Relaxed structures: F-43m GaAs(110) on Fm-3m AgCl(100)

2 cells of GaAs(110) on 3 of AgCl(100), with [1-10] along [011]; the film is strained by +3.3% and −2.6% in the plane and −0.6% along its normal. The learned potential PET-MAD placed the film on the substrate, for up to three pairs of terminations. DFT then relaxed up to 6 Å on each side of the interface, with the rest of the substrate held and the rest of the film rigid, and the same atoms of each slab alone.

The interface (24 Ag, 24 As, 24 Cl and 24 Ga atoms), relaxed in r2SCAN+rVV10:
96
Lattice="3.8906 0 0 0 11.6717 0 0 0 57.6" pbc="T T F"
Cl 0.009 0.025 6.714
Cl 0.009 3.916 6.714
Cl 0.009 7.806 6.714
Ag 1.954 1.965 6.924
Ag 1.954 5.856 6.924
Ag 1.954 9.746 6.924
Ag 0.022 0.02 9.493
Ag 0.022 3.911 9.493
Ag 0.022 7.801 9.493
Cl 1.968 1.969 9.622
Cl 1.968 5.86 9.622
Cl 1.968 9.75 9.622
Cl 0 0 12.342
Ag 1.945 1.945 12.342
Cl 0 3.891 12.342
Ag 1.945 5.836 12.342
Cl 0 7.781 12.342
Ag 1.945 9.726 12.342
Ag 0 0 15.093
Cl 1.945 1.945 15.093
Ag 0 3.891 15.093
Cl 1.945 5.836 15.093
Ag 0 7.781 15.093
Cl 1.945 9.726 15.093
Cl 0 0 17.844
Ag 1.945 1.945 17.844
Cl 0 3.891 17.844
Ag 1.945 5.836 17.844
Cl 0 7.781 17.844
Ag 1.945 9.726 17.844
Ag 0 0 20.595
Cl 1.945 1.945 20.595
Ag 0 3.891 20.595
Cl 1.945 5.836 20.595
Ag 0 7.781 20.595
Cl 1.945 9.726 20.595
Ag 2.062 10.755 22.87
Cl 3.888 8.006 23.212
Cl 0.047 0.912 23.439
Ag 1.957 6.308 23.415
Cl 0.045 4.464 23.957
Ag 1.994 2.523 24.186
Cl 1.937 10.09 25.274
Ag 3.885 8.385 25.898
Ag 0.008 4.557 26.444
Cl 1.948 1.439 26.786
Ag 3.887 11.237 26.908
Cl 1.947 6.775 26.97
As 0.004 9.5 28.746
As 0.002 3.732 28.784
Ga 1.948 2.345 28.978
Ga 1.949 8.11 28.999
As 1.949 0.678 30.759
Ga 0.003 5.088 30.791
As 1.949 6.538 30.837
Ga 0.003 10.876 30.762
Ga 1.949 2.139 32.755
As 0.004 3.62 32.766
Ga 1.949 8.008 32.794
As 0.004 9.474 32.781
As 1.949 0.708 34.756
Ga 0.003 5.07 34.756
As 1.949 6.543 34.756
Ga 0.003 10.906 34.756
Ga 1.949 2.152 36.741
As 0.004 3.625 36.741
Ga 1.949 7.988 36.741
As 0.004 9.461 36.741
As 1.949 0.708 38.726
Ga 0.003 5.07 38.726
As 1.949 6.543 38.726
Ga 0.003 10.906 38.726
Ga 1.949 2.152 40.711
As 0.004 3.625 40.711
Ga 1.949 7.988 40.711
As 0.004 9.461 40.711
As 1.949 0.708 42.696
Ga 0.003 5.07 42.697
As 1.949 6.543 42.696
Ga 0.003 10.906 42.697
Ga 1.949 2.152 44.681
As 0.004 3.625 44.681
Ga 1.949 7.988 44.681
As 0.004 9.461 44.681
Ga 0.006 5.084 46.649
Ga 0.006 10.92 46.649
As 1.951 0.732 46.681
As 1.951 6.568 46.681
As 0.009 3.611 48.632
As 0.009 9.447 48.632
Ga 1.955 2.136 48.736
Ga 1.955 7.972 48.736
Ga 0.004 5.473 50.174
Ga 0.004 11.309 50.174
As 1.95 0.867 50.86
As 1.95 6.703 50.86

The strained slab of F-43m GaAs(110) alone (24 As and 24 Ga atoms), relaxed in r2SCAN+rVV10:
48
Lattice="3.8906 0 0 0 11.6717 0 0 0 35.84" pbc="T T F"
As 0.002 3.795 6.779
As 0.003 9.631 6.782
Ga 1.946 2.567 7.463
Ga 1.948 8.403 7.465
Ga 0.009 5.062 8.903
Ga 0.008 10.9 8.905
As 1.953 0.704 9.005
As 1.953 6.539 9.006
Ga 1.95 2.174 10.989
As 0.005 3.658 10.958
Ga 1.949 8.01 10.99
As 0.004 9.493 10.958
As 1.948 0.717 12.957
Ga 0.002 5.079 12.957
As 1.948 6.553 12.957
Ga 0.002 10.915 12.957
Ga 1.947 2.161 14.942
As 0.002 3.635 14.942
Ga 1.947 7.997 14.942
As 0.002 9.471 14.942
As 1.948 0.717 16.927
Ga 0.002 5.079 16.927
As 1.948 6.553 16.927
Ga 0.002 10.915 16.927
Ga 1.947 2.161 18.912
As 0.002 3.635 18.912
Ga 1.947 7.997 18.912
As 0.002 9.471 18.912
As 1.948 0.717 20.897
Ga 0.002 5.079 20.897
As 1.948 6.553 20.897
Ga 0.002 10.915 20.897
Ga 1.947 2.161 22.882
As 0.002 3.635 22.882
Ga 1.947 7.997 22.882
As 0.002 9.471 22.882
Ga 0.004 5.093 24.85
Ga 0.004 10.929 24.85
As 1.95 0.741 24.881
As 1.95 6.577 24.881
As 0.007 3.621 26.833
As 0.007 9.457 26.833
Ga 1.954 2.145 26.936
Ga 1.954 7.981 26.936
Ga 0.003 5.483 28.375
Ga 0.003 11.319 28.375
As 1.949 0.876 29.061
As 1.949 6.712 29.061
